Relaxed structures from a DFT study of these cases, among others:
- an antiparallel bilayer of WSe2 in AbA BaB stacking; sites lettered from the bottom, anions in capitals
- an antiparallel bilayer of WSe2 in AbA CbC stacking; sites lettered from the bottom, anions in capitals
- an antiparallel bilayer of WSe2 midway between AbA BaB and AbA CbC stacking; sites lettered from the bottom, anions in capitals
- an antiparallel bilayer of WSe2 in AbA AcA stacking; sites lettered from the bottom, anions in capitals
- an antiparallel bilayer of WSe2 sliding from AbA BaB to AbA CbC stacking; sites lettered from the bottom, anions in capitals
- an antiparallel bilayer of WSe2 with its upper layer shifted 1/6 of the cell's long diagonal from AbA AcA stacking; sites lettered from the bottom, anions in capitals
- an antiparallel bilayer of WSe2 with its upper layer shifted 5/12 of the cell's long diagonal from AbA AcA stacking; sites lettered from the bottom, anions in capitals
- an antiparallel bilayer of WSe2 with its upper layer shifted 7/12 of the cell's long diagonal from AbA AcA stacking; sites lettered from the bottom, anions in capitals

They can include metastable forms, forms that only their symmetry keeps from distorting, and reference structures, such as a clean host or a free molecule. Many lattices were held, and may come from another functional.

A free-standing sheet (4 Se and 2 W atoms), relaxed in r2SCAN+rVV10:
6
Lattice="2.8606 -1.6516 0 2.8606 1.6516 0 0 0 24" pbc="T T F"
Se 0 0 6.738
W 1.907 0 8.405
Se 0 0 10.073
Se 0 0 13.927
W 3.814 0 15.595
Se 0 0 17.262

A free-standing sheet (4 Se and 2 W atoms), relaxed in r2SCAN+rVV10 with the layers' lateral shift held:
6
Lattice="2.8606 -1.6516 0 2.8606 1.6516 0 0 0 24" pbc="T T F"
Se 0.002 0 6.862
W 1.907 0 8.529
Se 5.719 0 10.197
Se 0.956 0 13.803
W 4.768 0 15.471
Se 0.951 0 17.138

A free-standing sheet (4 Se and 2 W atoms), relaxed in r2SCAN+rVV10:
6
Lattice="2.8606 -1.6516 0 2.8606 1.6516 0 0 0 24" pbc="T T F"
Se 0 0 7.032
W 1.907 0 8.699
Se 0 0 10.367
Se 1.907 0 13.633
W 0 0 15.301
Se 1.907 0 16.968

A free-standing sheet (4 Se and 2 W atoms), relaxed in r2SCAN+rVV10 with the layers' lateral shift held:
6
Lattice="2.8606 -1.6516 0 2.8606 1.6516 0 0 0 24" pbc="T T F"
Se 5.72 0 6.997
W 1.907 0 8.664
Se 0.001 0 10.332
Se 2.382 0 13.668
W 0.477 0 15.336
Se 2.385 0 17.003

A free-standing sheet (4 Se and 2 W atoms), relaxed in r2SCAN+rVV10 with the layers' lateral shift held:
6
Lattice="2.8606 -1.6516 0 2.8606 1.6516 0 0 0 24" pbc="T T F"
Se 5.72 0 6.96
W 1.907 0 8.627
Se 0.001 0 10.295
Se 2.86 0 13.705
W 0.953 0 15.373
Se 2.861 0 17.04

A free-standing sheet (4 Se and 2 W atoms), relaxed in r2SCAN+rVV10 with the layers' lateral shift held:
6
Lattice="2.8606 -1.6516 0 2.8606 1.6516 0 0 0 24" pbc="T T F"
Se 0 0 6.96
W 1.907 0 8.627
Se 0 0 10.295
Se 3.338 0 13.705
W 1.43 0 15.373
Se 3.337 0 17.04

A free-standing sheet (4 Se and 2 W atoms), relaxed in r2SCAN+rVV10:
6
Lattice="2.8606 -1.6516 0 2.8606 1.6516 0 0 0 24" pbc="T T F"
Se 0 0 6.975
W 1.907 0 8.642
Se 0 0 10.31
Se 3.814 0 13.69
W 1.907 0 15.358
Se 3.814 0 17.025

A free-standing sheet (4 Se and 2 W atoms), relaxed in r2SCAN+rVV10 with the layers' lateral shift held:
6
Lattice="2.8606 -1.6516 0 2.8606 1.6516 0 0 0 24" pbc="T T F"
Se 5.719 0 6.848
W 1.907 0 8.515
Se 0.002 0 10.182
Se 4.766 0 13.818
W 2.861 0 15.485
Se 4.77 0 17.152

A free-standing sheet (4 Se and 2 W atoms), relaxed in rev-vdW-DF2:
6
Lattice="2.857 -1.6495 0 2.857 1.6495 0 0 0 24" pbc="T T F"
Se 0 0 6.745
W 1.905 0 8.431
Se 0 0 10.119
Se 0 0 13.881
W 3.809 0 15.569
Se 0 0 17.255

A free-standing sheet (4 Se and 2 W atoms), relaxed in rev-vdW-DF2 with the layers' lateral shift held:
6
Lattice="2.857 -1.6495 0 2.857 1.6495 0 0 0 24" pbc="T T F"
Se 0.003 0 6.861
W 1.905 0 8.547
Se 5.711 0 10.236
Se 0.955 0 13.764
W 4.762 0 15.453
Se 0.95 0 17.139

A free-standing sheet (4 Se and 2 W atoms), relaxed in rev-vdW-DF2:
6
Lattice="2.857 -1.6495 0 2.857 1.6495 0 0 0 24" pbc="T T F"
Se 0 0 7.037
W 1.905 0 8.723
Se 0 0 10.412
Se 1.905 0 13.588
W 0 0 15.277
Se 1.905 0 16.963

A free-standing sheet (4 Se and 2 W atoms), relaxed in rev-vdW-DF2 with the layers' lateral shift held:
6
Lattice="2.857 -1.6495 0 2.857 1.6495 0 0 0 24" pbc="T T F"
Se 5.712 0 7.003
W 1.905 0 8.689
Se 0.002 0 10.378
Se 2.379 0 13.622
W 0.476 0 15.311
Se 2.383 0 16.997

A free-standing sheet (4 Se and 2 W atoms), relaxed in rev-vdW-DF2 with the layers' lateral shift held:
6
Lattice="2.857 -1.6495 0 2.857 1.6495 0 0 0 24" pbc="T T F"
Se 5.713 0 6.961
W 1.905 0 8.648
Se 0.001 0 10.336
Se 2.856 0 13.664
W 0.952 0 15.352
Se 2.858 0 17.039

A free-standing sheet (4 Se and 2 W atoms), relaxed in rev-vdW-DF2 with the layers' lateral shift held:
6
Lattice="2.857 -1.6495 0 2.857 1.6495 0 0 0 24" pbc="T T F"
Se 0 0 6.964
W 1.905 0 8.651
Se 0 0 10.338
Se 3.333 0 13.662
W 1.428 0 15.349
Se 3.333 0 17.036

A free-standing sheet (4 Se and 2 W atoms), relaxed in rev-vdW-DF2:
6
Lattice="2.857 -1.6495 0 2.857 1.6495 0 0 0 24" pbc="T T F"
Se 0 0 6.98
W 1.905 0 8.667
Se 0 0 10.354
Se 3.809 0 13.646
W 1.905 0 15.333
Se 3.809 0 17.02

A free-standing sheet (4 Se and 2 W atoms), relaxed in rev-vdW-DF2 with the layers' lateral shift held:
6
Lattice="2.857 -1.6495 0 2.857 1.6495 0 0 0 24" pbc="T T F"
Se 5.712 0 6.846
W 1.905 0 8.532
Se 0.002 0 10.22
Se 4.76 0 13.78
W 2.857 0 15.468
Se 4.763 0 17.154

A free-standing sheet (4 Se and 2 W atoms), relaxed in optB86b-vdW:
6
Lattice="2.855 -1.6483 0 2.855 1.6483 0 0 0 24" pbc="T T F"
Se 0 0 6.74
W 1.903 0 8.427
Se 0 0 10.116
Se 0 0 13.884
W 3.807 0 15.573
Se 0 0 17.26

A free-standing sheet (4 Se and 2 W atoms), relaxed in optB86b-vdW with the layers' lateral shift held:
6
Lattice="2.855 -1.6483 0 2.855 1.6483 0 0 0 24" pbc="T T F"
Se 0.003 0 6.855
W 1.903 0 8.542
Se 5.707 0 10.231
Se 0.954 0 13.769
W 4.758 0 15.458
Se 0.949 0 17.145

A free-standing sheet (4 Se and 2 W atoms), relaxed in optB86b-vdW:
6
Lattice="2.855 -1.6483 0 2.855 1.6483 0 0 0 24" pbc="T T F"
Se 0 0 7.03
W 1.903 0 8.716
Se 0 0 10.406
Se 1.903 0 13.594
W 0 0 15.284
Se 1.903 0 16.97

A free-standing sheet (4 Se and 2 W atoms), relaxed in optB86b-vdW with the layers' lateral shift held:
6
Lattice="2.855 -1.6483 0 2.855 1.6483 0 0 0 24" pbc="T T F"
Se 5.708 0 6.995
W 1.904 0 8.682
Se 0.002 0 10.371
Se 2.378 0 13.629
W 0.476 0 15.318
Se 2.381 0 17.005

A free-standing sheet (4 Se and 2 W atoms), relaxed in optB86b-vdW with the layers' lateral shift held:
6
Lattice="2.855 -1.6483 0 2.855 1.6483 0 0 0 24" pbc="T T F"
Se 5.709 0 6.953
W 1.904 0 8.64
Se 0.001 0 10.329
Se 2.854 0 13.671
W 0.951 0 15.36
Se 2.856 0 17.047

A free-standing sheet (4 Se and 2 W atoms), relaxed in optB86b-vdW with the layers' lateral shift held:
6
Lattice="2.855 -1.6483 0 2.855 1.6483 0 0 0 24" pbc="T T F"
Se 0 0 6.955
W 1.904 0 8.642
Se 0 0 10.33
Se 3.331 0 13.67
W 1.427 0 15.358
Se 3.331 0 17.045

A free-standing sheet (4 Se and 2 W atoms), relaxed in optB86b-vdW:
6
Lattice="2.855 -1.6483 0 2.855 1.6483 0 0 0 24" pbc="T T F"
Se 0 0 6.971
W 1.903 0 8.659
Se 0 0 10.347
Se 3.807 0 13.653
W 1.903 0 15.341
Se 3.807 0 17.029

A free-standing sheet (4 Se and 2 W atoms), relaxed in optB86b-vdW with the layers' lateral shift held:
6
Lattice="2.855 -1.6483 0 2.855 1.6483 0 0 0 24" pbc="T T F"
Se 5.708 0 6.839
W 1.903 0 8.526
Se 0.002 0 10.215
Se 4.756 0 13.785
W 2.855 0 15.474
Se 4.76 0 17.161

A free-standing sheet (4 Se and 2 W atoms), relaxed in LDA:
6
Lattice="2.8167 -1.6262 0 2.8167 1.6262 0 0 0 24" pbc="T T F"
Se 0 0 6.776
W 1.878 0 8.446
Se 0 0 10.118
Se 0 0 13.882
W 3.756 0 15.554
Se 0 0 17.224

A free-standing sheet (4 Se and 2 W atoms), relaxed in LDA with the layers' lateral shift held:
6
Lattice="2.8167 -1.6262 0 2.8167 1.6262 0 0 0 24" pbc="T T F"
Se 0.002 0 6.912
W 1.878 0 8.583
Se 5.632 0 10.255
Se 0.941 0 13.745
W 4.695 0 15.417
Se 0.937 0 17.088

A free-standing sheet (4 Se and 2 W atoms), relaxed in LDA:
6
Lattice="2.8167 -1.6262 0 2.8167 1.6262 0 0 0 24" pbc="T T F"
Se 0 0 7.124
W 1.878 0 8.794
Se 0 0 10.468
Se 1.878 0 13.532
W 0 0 15.206
Se 1.878 0 16.876

A free-standing sheet (4 Se and 2 W atoms), relaxed in LDA with the layers' lateral shift held:
6
Lattice="2.8167 -1.6262 0 2.8167 1.6262 0 0 0 24" pbc="T T F"
Se 5.631 0 7.084
W 1.878 0 8.754
Se 0.002 0 10.427
Se 2.346 0 13.573
W 0.469 0 15.246
Se 2.349 0 16.916

A free-standing sheet (4 Se and 2 W atoms), relaxed in LDA with the layers' lateral shift held:
6
Lattice="2.8167 -1.6262 0 2.8167 1.6262 0 0 0 24" pbc="T T F"
Se 5.632 0 7.026
W 1.878 0 8.697
Se 0.001 0 10.37
Se 2.816 0 13.63
W 0.939 0 15.303
Se 2.818 0 16.974

A free-standing sheet (4 Se and 2 W atoms), relaxed in LDA with the layers' lateral shift held:
6
Lattice="2.8167 -1.6262 0 2.8167 1.6262 0 0 0 24" pbc="T T F"
Se 0 0 7.02
W 1.878 0 8.691
Se 0 0 10.363
Se 3.286 0 13.637
W 1.408 0 15.309
Se 3.286 0 16.98

A free-standing sheet (4 Se and 2 W atoms), relaxed in LDA:
6
Lattice="2.8167 -1.6262 0 2.8167 1.6262 0 0 0 24" pbc="T T F"
Se 0 0 7.04
W 1.878 0 8.711
Se 0 0 10.383
Se 3.756 0 13.617
W 1.878 0 15.289
Se 3.756 0 16.96

A free-standing sheet (4 Se and 2 W atoms), relaxed in LDA with the layers' lateral shift held:
6
Lattice="2.8167 -1.6262 0 2.8167 1.6262 0 0 0 24" pbc="T T F"
Se 5.632 0 6.885
W 1.878 0 8.555
Se 0.001 0 10.227
Se 4.693 0 13.773
W 2.817 0 15.445
Se 4.696 0 17.115

A free-standing sheet (4 Se and 2 W atoms), relaxed in r2SCAN+rVV10 with the layers' lateral shift held:
6
Lattice="2.8606 -1.6516 0 2.8606 1.6516 0 0 0 24" pbc="T T F"
Se 2.86 1.649 6.911
W 1.907 0 8.578
Se 2.861 -1.649 10.246
Se 2.86 0.41 13.754
W 0.953 0.413 15.422
Se 2.861 0.415 17.089
